Relaxed surfaces of SeIn2 (P-3m1)

Miller indices refer to the conventional cell with roughly a = 4.1 Å, c = 6.2 Å. A slab's termination, or an adsorbate's site, needn't be the most stable one. Unless it was free, the lattice is the bulk crystal's, which may come from another functional.

A (0001) slab (6 In and 3 Se atoms), relaxed in r2SCAN+rVV10:
9
Lattice="4.0992 0 0 -2.0496 3.55 0 0 0 28.7793" pbc="T T F"
In 2.05 1.183 7.116
Se 0 0 8.949
In 0 2.367 10.64
In 2.05 1.183 12.672
Se 0 0 14.39
In 0 2.367 16.108
In 2.05 1.183 18.14
Se 0 0 19.83
In 0 2.367 21.663
